Relaxed structures from a DFT study of F on O's site next to a vacancy of Zr in HfZrO4 (Pc); polar orthorhombic phase, Hf and Zr in alternate (001) planes, on the O site with 2 Zr at 2.04 to 2.16 Å and 1 Hf at 2.13 Å

They can include metastable forms, forms that only their symmetry keeps from distorting, and reference structures, such as a clean host or a free molecule. Many lattices were held, and may come from another functional. Learned potentials proposed many of the starting structures, and made any amorphous part.

A supercell with the defect (1 F, 24 Hf, 95 O and 23 Zr atoms, charge -3), relaxed in r2SCAN:
143
Lattice="-5.2731 -10.1022 5.0861 -5.25 5.0511 -10.1482 5.2808 -5.0511 -10.1641" pbc="T T T"
O -1.369 -4.843 -16.475
O -1.439 0.298 -16.394
O -0.702 -2.172 -15.519
Hf -2.44 -6.224 -15.221
Hf 0.205 -3.849 -15.19
Hf -2.374 -1.143 -15.237
O -3.81 -5.226 -13.956
O -3.816 -0.178 -13.963
O -1.19 -4.85 -13.937
O -1.186 0.226 -13.914
O -4.571 -7.902 -13.414
O -1.911 -7.224 -13.428
O -4.567 -2.885 -13.409
O 0.704 -2.943 -13.307
O -2.009 -2.088 -13.238
Zr -2.795 -8.962 -12.674
Zr -5.404 -6.24 -12.661
Zr -0.138 -6.236 -12.677
Zr -2.772 -3.855 -12.665
Zr 2.514 -3.874 -12.677
Zr -0.155 -1.205 -12.702
Zr -2.761 1.181 -12.684
O 3.911 -4.897 -11.474
O -3.877 -10.235 -11.363
O -1.315 -9.886 -11.421
O -4.038 -5.196 -11.396
O 1.245 -5.232 -11.406
O -1.397 -4.857 -11.392
O -4.033 -0.185 -11.402
O -1.391 0.2 -11.379
O -3.384 -7.835 -10.889
O -5.97 -2.185 -10.87
O -5.962 -7.217 -10.826
O -0.719 -7.232 -10.843
O -3.344 -2.854 -10.811
O 1.944 -2.869 -10.834
O -0.69 -2.181 -10.809
O -3.347 2.19 -10.832
Hf -2.472 -11.241 -10.199
Hf -5.079 -9.014 -10.224
Hf 0.204 -8.926 -10.156
Hf -5.093 1.174 -10.175
Hf -2.459 -6.223 -10.146
Hf 2.881 -6.217 -10.098
Hf -5.09 -3.866 -10.134
Hf 0.205 -3.892 -10.148
Hf -2.43 -1.169 -10.141
O 3.892 -4.68 -9.01
O -3.854 -10.325 -8.867
O -1.218 -9.917 -8.898
O 1.375 -5.301 -8.884
O -3.836 -5.235 -8.877
O -6.453 -4.859 -8.867
O -1.213 -4.841 -8.874
O -3.798 -0.155 -8.879
O -6.416 0.158 -8.886
O -1.167 0.187 -8.872
O 3.266 -7.325 -8.474
F -4.557 2.127 -8.37
O -1.94 -12.269 -8.329
O 0.634 -7.971 -8.315
O -4.565 -7.946 -8.345
O -7.216 -7.197 -8.307
O -1.958 -7.208 -8.327
O -4.562 -2.874 -8.324
O 0.711 -2.899 -8.344
O -7.187 -2.176 -8.345
O -1.937 -2.153 -8.316
Zr -0.156 -11.289 -7.601
Zr -2.799 -8.933 -7.622
Zr 2.507 -8.872 -7.615
Zr -5.407 -6.26 -7.614
Zr -0.146 -6.236 -7.619
Zr -8.054 -3.86 -7.593
Zr -2.776 -3.868 -7.611
Zr 2.546 -3.927 -7.631
Zr -5.399 -1.173 -7.592
Zr -0.116 -1.21 -7.619
Zr -2.741 1.188 -7.574
O -9.294 -5.257 -6.357
O -4.038 -10.3 -6.325
O 1.218 -10.291 -6.322
O -1.407 -9.909 -6.327
O -4.033 -5.245 -6.325
O 1.223 -5.225 -6.346
O -1.406 -4.859 -6.326
O -6.662 -4.845 -6.318
O -4.015 -0.196 -6.338
O -1.387 0.187 -6.344
O -0.715 -12.304 -5.781
O -3.346 -7.909 -5.787
O 1.916 -7.882 -5.799
O -5.97 -7.248 -5.789
O -0.717 -7.236 -5.767
O -3.35 -2.858 -5.79
O -8.626 -2.82 -5.829
O 1.884 -2.814 -5.774
O -5.978 -2.188 -5.783
O -0.724 -2.193 -5.799
O -3.325 2.157 -5.759
Hf -2.431 -11.293 -5.054
Hf -5.081 -8.937 -5.078
Hf 0.197 -8.925 -5.084
Hf -7.722 -6.202 -5.066
Hf -2.446 -6.222 -5.075
Hf -5.083 -3.879 -5.072
Hf 0.203 -3.873 -5.086
Hf -2.456 -1.166 -5.089
Hf 0.172 -14.038 -5.018
O -8.963 -5.08 -3.92
O -3.826 -10.281 -3.814
O -1.189 -9.894 -3.807
O -3.801 -5.222 -3.805
O -6.396 -4.899 -3.803
O -1.185 -4.862 -3.813
O -3.821 -0.207 -3.796
O -1.197 0.193 -3.846
O -4.564 -7.929 -3.272
O -1.941 -7.208 -3.257
O -4.568 -2.876 -3.273
O 0.701 -2.891 -3.259
O -1.93 -2.172 -3.305
O -1.967 -12.199 -3.192
O -7.228 -7.218 -3.25
Zr -0.141 -6.228 -2.555
Zr -0.148 -1.17 -2.566
Zr -2.776 -8.921 -2.542
Zr -5.391 -6.227 -2.526
Zr -2.781 -3.837 -2.525
O -4.041 -10.272 -1.264
O -1.399 -4.854 -1.252
O -1.415 -9.885 -1.24
O -4.009 -5.254 -1.25
O -3.396 -2.835 -0.757
O -0.728 -2.225 -0.775
O -3.356 -7.893 -0.721
O -6.003 -7.249 -0.732
Hf -2.447 -11.282 -0.001
Hf -5.087 -8.915 -0.007
Hf -2.45 -6.218 0.008
O -3.841 -10.275 1.249
O -3.83 -5.232 1.266
O -4.582 -7.918 1.788
